Relaxed surfaces of Zn2SiO4 (I-42d)

Miller indices refer to the conventional cell with roughly a = 7.0 Å, c = 6.4 Å. A slab's termination, or an adsorbate's site, needn't be the most stable one. Unless it was free, the lattice is the bulk crystal's, which may come from another functional.

A (110) slab (24 O, 6 Si and 12 Zn atoms), relaxed in r2SCAN:
42
Lattice="5.9198 0 0 -2.421 5.4021 0 0 0 28.4249" pbc="T T F"
O -1.197 5.271 7.011
O 2.115 5.253 7.043
Zn 0.449 4.899 7.586
Si 3.431 5.32 7.925
Zn 4.136 2.318 8.817
O -0.206 1.315 8.854
O 3.552 4.083 9.064
O 0.661 4.113 9.491
O 2.668 1.282 9.591
Zn 1.057 2.292 9.989
Si 0.528 5.356 10.521
Zn 3.45 4.501 10.971
O 4.316 0.194 11.39
O -0.719 5.142 11.557
O 0.538 2.403 11.92
O 3.131 2.899 12.086
Zn 4.69 1.783 12.498
Si 1.763 2.691 12.966
Zn -0.275 4.98 13.462
O 1.39 4.023 13.846
O 2.007 1.454 14.013
O 4.967 1.454 14.412
O -1.57 4.023 14.579
Zn 2.684 4.98 14.963
Si -1.197 2.691 15.459
Zn 1.73 1.783 15.927
O 0.171 2.899 16.339
O 3.498 2.403 16.505
O 2.241 5.142 16.868
O 1.356 0.194 17.035
Zn 0.49 4.501 17.454
Si 3.488 5.356 17.904
Zn 4.017 2.292 18.436
O -0.292 1.282 18.834
O 3.621 4.113 18.934
O 0.592 4.083 19.361
O 2.754 1.315 19.571
Zn 1.176 2.318 19.607
Si 0.471 5.32 20.5
Zn 3.409 4.899 20.838
O -0.845 5.253 21.382
O 1.763 5.271 21.413

A (101) slab (48 O, 12 Si and 24 Zn atoms), relaxed in r2SCAN:
84
Lattice="7.0267 0 0 0 9.5288 0 0 0 28.1784" pbc="T T F"
O 5.753 3.735 7.9
O 2.175 8.676 7.913
Zn 1.903 1.199 8.041
Zn 5.228 5.481 8.123
Zn 0.258 8.25 8.129
O 4.976 8.467 8.069
O 1.486 3.489 8.174
O 0.012 1.428 8.289
O 3.517 6.298 8.306
O 6.96 6.355 8.448
O 3.658 1.646 8.465
Si 7.017 3.096 8.636
Si 3.512 7.926 8.603
Zn 5.35 0.664 8.797
Zn 2.371 4.88 9.142
Si 3.547 2.095 10.036
Si 0.06 6.613 10.082
O 3.6 3.708 10.23
O 0.225 8.248 10.164
O 3.397 8.202 10.23
O 6.881 3.371 10.268
O 4.874 1.363 10.637
O 2.141 1.475 10.627
O 1.397 5.856 10.596
O 5.674 6.135 10.744
Zn 5.305 4.21 11.038
Zn 1.794 9.089 10.984
Zn 4.596 7.526 11.644
Zn 1.076 2.772 11.665
Zn 5.343 1.083 12.482
Zn 1.862 5.829 12.496
O 5.727 8.708 12.745
O 2.191 3.931 12.8
O 4.894 4.107 12.934
O 1.397 8.9 12.89
O 6.963 2.001 13.062
O 3.466 6.77 13.088
O 0.181 6.559 13.234
O 3.662 1.776 13.261
Si 3.551 3.383 13.53
Si 0.057 8.169 13.491
Zn 2.456 0.486 14.106
Zn 5.97 5.278 14.073
Si 0.038 2.381 14.648
Si 3.571 7.124 14.687
O 0.149 3.988 14.918
O 3.694 8.734 14.945
O 3.449 3.763 15.116
O 6.979 8.523 15.09
O 1.381 1.657 15.244
O 4.911 6.393 15.288
O 5.705 1.833 15.378
O 2.214 6.585 15.434
Zn 1.829 4.681 15.696
Zn 5.375 9.464 15.683
Zn 4.59 2.992 16.514
Zn 1.082 7.766 16.534
Zn 1.792 1.553 17.14
Zn 5.308 6.204 17.194
O 2.161 9.158 17.435
O 1.361 4.4 17.542
O 5.654 4.289 17.552
O 4.91 9.436 17.582
O 0.087 2.056 17.949
O 3.367 2.392 17.911
O 6.911 7.091 17.948
O 3.739 7.044 18.015
Si 0.033 3.668 18.143
Si 3.574 8.68 18.096
Zn 5.885 0.883 19.037
Zn 1.837 5.1 19.381
Si 3.503 2.668 19.543
Si 7.026 7.367 19.575
O 0.145 4.118 19.714
O 3.447 8.938 19.73
O 3.526 4.336 19.889
O 0.004 8.995 19.872
O 4.999 2.274 20.005
Zn 3.771 7.043 20.05
Zn 1.714 0.283 20.055
Zn 5.417 4.565 20.137
O 1.462 6.825 20.11
O 2.239 2.029 20.278
O 5.688 6.617 20.266

A (110) slab (40 O, 10 Si and 20 Zn atoms), relaxed in r2SCAN with the first 28 atoms held:
70
Lattice="5.9198 0 0 -2.421 5.4021 0 0 0 38.3623" pbc="T T F"
O 4.952 1.453 14.423
O -1.579 4.03 14.572
Zn 2.674 4.978 14.993
Si -1.21 2.701 15.455
Zn 1.7 1.775 15.916
O 0.153 2.909 16.337
O 3.47 2.412 16.486
O 2.26 5.113 16.907
O 1.364 0.208 17.056
Zn 0.489 4.476 17.477
Si 0 0 17.939
Zn 3.884 2.277 18.401
O -0.368 1.329 18.822
O 3.742 4.154 18.971
O 0.782 4.154 19.392
O 2.592 1.329 19.54
Zn 0.924 2.277 19.962
Si 2.96 0 20.423
Zn 3.449 4.476 20.885
O 4.324 0.208 21.306
O -0.7 5.113 21.455
O 0.511 2.412 21.876
O 3.113 2.909 22.025
Zn 4.659 1.775 22.446
Si 1.749 2.701 22.908
Zn -0.286 4.978 23.369
O 1.381 4.03 23.79
O 1.993 1.453 23.939
O -1.224 5.26 7.01
O 2.087 5.294 7.06
Zn 0.424 4.912 7.597
Si 3.411 5.326 7.934
Zn 4.132 2.322 8.817
O -0.209 1.317 8.869
O 3.53 4.082 9.065
O 0.645 4.118 9.494
O 2.662 1.287 9.588
Zn 1.054 2.3 9.998
Si 0.518 5.363 10.523
Zn 3.442 4.505 10.973
O 4.305 0.196 11.394
O -0.731 5.153 11.556
O 0.527 2.417 11.926
O 3.122 2.901 12.086
Zn 4.683 1.782 12.506
Si 1.756 2.698 12.969
Zn -0.278 4.984 13.459
O 1.387 4.029 13.854
O 1.997 1.457 14.01
O 4.956 1.457 24.352
O -1.573 4.029 24.509
Zn 2.682 4.984 24.903
Si -1.204 2.698 25.393
Zn 1.723 1.782 25.857
O 0.163 2.901 26.276
O 3.487 2.417 26.436
O 2.229 5.153 26.806
O 1.345 0.196 26.969
Zn 0.482 4.505 27.389
Si 3.478 5.363 27.84
Zn 4.014 2.3 28.364
O -0.298 1.287 28.774
O 3.605 4.118 28.868
O 0.57 4.082 29.297
O 2.751 1.317 29.494
Zn 1.172 2.322 29.546
Si 0.451 5.326 30.429
Zn 3.384 4.912 30.765
O -0.873 5.294 31.302
O 1.735 5.26 31.352
